Relaxed structures: I4/mmm Ba2PbO4(001) on Fd-3m Ge(100)

4 cells of Ba2PbO4(001) on 5 of Ge(100), with [100] along [01-3]; the film is strained by +3.8% and +3.8% in the plane and −2.2% along its normal. The learned potential PET-MAD placed the film on the substrate, for up to three pairs of terminations. DFT then relaxed up to 6 Å on each side of the interface, with the rest of the substrate held and the rest of the film rigid, and the same atoms of each slab alone.

The interface (24 Ba, 80 Ge, 10 H, 48 O and 12 Pb atoms), relaxed in r2SCAN+rVV10:
174
Lattice="4.0008 8.0016 0 -8.0016 4.0008 0 0 0 56" pbc="T T F"
H -2.807 2.016 7.039
H -1.188 2.007 7.044
H -6.807 6.016 7.039
H -5.189 6.008 7.044
H -2.807 6.016 7.039
H -1.188 6.008 7.044
H 1.194 6.016 7.039
H 2.812 6.008 7.044
H -2.807 10.017 7.039
H -1.188 10.009 7.044
Ge -3.996 2.009 7.984
Ge 0.005 2.009 7.984
Ge -3.996 6.01 7.984
Ge 0.005 6.01 7.984
Ge -3.996 10.011 7.984
Ge 0.003 0.008 9.361
Ge -3.997 4.009 9.361
Ge 0.003 4.009 9.361
Ge -3.997 8.01 9.361
Ge 0.003 8.01 9.361
Ge -5.998 4.005 10.77
Ge -1.997 4.005 10.77
Ge 2.004 4.005 10.77
Ge -1.997 8.006 10.77
Ge 2.004 8.006 10.77
Ge -1.999 2.005 12.191
Ge -6 6.005 12.191
Ge -1.999 6.005 12.191
Ge 2.001 6.005 12.191
Ge -2 10.006 12.191
Ge -4.001 2 13.608
Ge 0 2 13.608
Ge -4.001 6.001 13.608
Ge 0 6.001 13.608
Ge -4.001 10.002 13.608
Ge 0 0 15.022
Ge -4.001 4.001 15.022
Ge 0 4.001 15.022
Ge -4.001 8.002 15.022
Ge 0 8.002 15.022
Ge -6.001 4.001 16.437
Ge -2 4.001 16.437
Ge 2 4.001 16.437
Ge -2 8.002 16.437
Ge 2 8.002 16.437
Ge -2 2 17.851
Ge -6.001 6.001 17.851
Ge -2 6.001 17.851
Ge 2 6.001 17.851
Ge -2 10.002 17.851
Ge -4.001 2 19.266
Ge 0 2 19.266
Ge -4.001 6.001 19.266
Ge 0 6.001 19.266
Ge -4.001 10.002 19.266
Ge 0 0 20.68
Ge -4.001 4.001 20.68
Ge 0 4.001 20.68
Ge -4.001 8.002 20.68
Ge 0 8.002 20.68
Ge -6.001 4.001 22.095
Ge -2 4.001 22.095
Ge 2 4.001 22.095
Ge -2 8.002 22.095
Ge 2 8.002 22.095
Ge -2 2 23.509
Ge -6.001 6.001 23.509
Ge -2 6.001 23.509
Ge 2 6.001 23.509
Ge -2 10.002 23.509
Ge 0.015 2.07 24.917
Ge -4.023 6.007 24.915
Ge 0 9.918 24.921
Ge -4.007 10.047 24.94
Ge 0.017 5.992 24.974
Ge -4.085 3.938 26.245
Ge 0.005 0.102 26.325
Ge -4.049 8.017 26.317
Ge 0.083 4.015 26.439
Ge -0.004 7.976 26.467
Ge -2.046 3.888 27.651
Ge -6.026 3.909 27.766
Ge -2.1 7.965 27.78
Ge 2.107 8.083 27.882
Ge -5.911 8.047 27.972
Ge -2.896 2.059 28.96
Ge -2.724 5.837 28.961
Ge -5.294 5.902 29.099
Ge 2.975 6.137 29.24
Ge -2.464 9.924 29.206
O -2.195 5.658 30.658
O -5.568 5.86 30.858
O 2.577 6.375 30.981
Ba 0.157 5.613 31.634
Ba -1.723 0.992 31.846
Ba -3.517 7.549 31.758
O -0.254 8.244 31.816
Ba -5.317 3.405 31.865
O -0.681 3.446 33.261
O -7.591 4.226 33.422
O -2.537 9.416 33.54
O -3.51 2.426 33.72
Pb -6.55 6.395 33.665
O -5.461 8.47 33.73
O -4.392 5.338 33.835
Pb -0.523 8.392 33.847
Pb -2.488 4.388 33.911
O -1.524 6.382 33.883
Pb -4.536 10.37 33.874
O 1.529 7.419 34.081
Ba -5.606 3.29 35.635
Ba 0.453 5.238 35.618
Ba -3.461 7.515 35.613
Ba -1.425 1.5 35.654
O 1.163 2.443 35.862
O -0.803 8.596 35.921
O -2.141 4.172 35.982
O -4.168 10.311 35.97
O -1.511 1.383 38.143
O -5.512 3.384 38.143
O 0.489 5.384 38.143
O -3.512 7.384 38.143
Ba -2.512 4.386 38.427
Ba -6.513 6.387 38.427
Ba -0.512 8.387 38.427
Ba -4.513 10.387 38.427
Pb -1.512 1.386 40.27
O -3.514 2.389 40.269
Pb -5.513 3.387 40.27
O -0.513 3.386 40.27
O -7.514 4.389 40.269
O -4.513 5.387 40.27
Pb 0.488 5.387 40.27
O -1.513 6.389 40.269
Pb -3.513 7.387 40.27
O 1.488 7.387 40.27
O -5.514 8.39 40.269
O -2.513 9.388 40.27
Ba -2.511 4.387 42.111
Ba -6.512 6.388 42.111
Ba -0.511 8.388 42.111
Ba -4.512 10.388 42.111
O -1.512 1.383 42.398
O -5.513 3.384 42.398
O 0.488 5.384 42.398
O -3.513 7.385 42.398
O -2.513 4.392 44.618
O -6.514 6.392 44.618
O -0.513 8.393 44.618
O -4.513 10.393 44.618
Ba -1.519 1.382 44.889
Ba -5.52 3.383 44.889
Ba 0.481 5.383 44.889
Ba -3.52 7.383 44.889
O -3.521 2.391 46.75
O -0.518 3.384 46.747
O -7.522 4.391 46.75
Pb -2.514 4.389 46.74
O -4.519 5.385 46.747
Pb -6.515 6.389 46.74
O -1.52 6.392 46.75
O 1.483 7.385 46.747
O -5.521 8.392 46.75
Pb -0.514 8.39 46.74
O -2.518 9.386 46.747
Pb -4.515 10.39 46.74
Ba -1.509 1.387 48.555
Ba -5.51 3.388 48.555
Ba 0.492 5.388 48.555
Ba -3.509 7.388 48.555
O -2.52 4.386 48.835
O -6.521 6.387 48.835
O -0.519 8.387 48.835
O -4.52 10.387 48.835

The strained slab of I4/mmm Ba2PbO4(001) alone (24 Ba, 48 O and 12 Pb atoms), relaxed in r2SCAN+rVV10:
84
Lattice="4.0008 8.0016 0 -8.0016 4.0008 0 0 0 30.24" pbc="T T F"
O -2.327 4.821 6.589
O -6.75 5.965 6.588
O -0.749 7.964 6.588
O -4.325 10.821 6.588
Ba -1.341 1.294 6.827
Ba -5.736 3.495 6.827
Ba 0.265 5.491 6.828
Ba -3.339 7.296 6.827
O -3.541 2.393 8.281
O -5.541 8.395 8.282
O -0.54 3.39 8.614
Pb -2.542 4.386 8.632
O -4.537 5.396 8.62
Pb -6.535 6.4 8.632
O 1.465 7.396 8.618
Pb -0.533 8.4 8.632
O -2.54 9.39 8.616
Pb -4.541 10.388 8.632
O -7.535 4.391 8.986
O -1.535 6.391 8.987
Ba -1.65 1.45 10.468
Ba -5.422 3.331 10.468
Ba 0.58 5.333 10.468
Ba -3.652 7.451 10.468
O -2.692 4.078 10.73
O -6.387 6.707 10.73
O -0.383 8.706 10.73
O -4.691 10.082 10.73
O -1.534 1.389 12.965
O -5.534 3.389 12.965
O 0.467 5.39 12.965
O -3.534 7.39 12.965
Ba -2.534 4.392 13.249
Ba -6.535 6.393 13.249
Ba -0.534 8.393 13.249
Ba -4.535 10.393 13.249
Pb -1.535 1.392 15.092
O -3.536 2.395 15.091
Pb -5.536 3.393 15.092
O -0.535 3.393 15.092
O -7.537 4.395 15.091
O -4.536 5.393 15.092
Pb 0.466 5.393 15.092
O -1.536 6.395 15.091
Pb -3.535 7.393 15.092
O 1.466 7.393 15.092
O -5.537 8.396 15.091
O -2.535 9.394 15.092
Ba -2.534 4.393 16.933
Ba -6.534 6.394 16.933
Ba -0.533 8.394 16.933
Ba -4.534 10.394 16.933
O -1.535 1.389 17.22
O -5.536 3.39 17.22
O 0.466 5.39 17.22
O -3.535 7.391 17.22
O -2.535 4.398 19.44
O -6.536 6.398 19.44
O -0.535 8.399 19.44
O -4.536 10.399 19.44
Ba -1.542 1.388 19.71
Ba -5.543 3.389 19.71
Ba 0.459 5.389 19.71
Ba -3.542 7.389 19.71
O -3.543 2.397 21.572
O -0.54 3.39 21.569
O -7.544 4.397 21.572
Pb -2.537 4.395 21.562
O -4.541 5.391 21.569
Pb -6.537 6.395 21.562
O -1.543 6.398 21.572
O 1.46 7.391 21.569
O -5.543 8.398 21.572
Pb -0.536 8.396 21.562
O -2.541 9.392 21.569
Pb -4.537 10.396 21.562
Ba -1.531 1.393 23.377
Ba -5.532 3.394 23.377
Ba 0.469 5.394 23.377
Ba -3.531 7.394 23.377
O -2.542 4.392 23.657
O -6.543 6.393 23.657
O -0.542 8.393 23.657
O -4.543 10.393 23.657
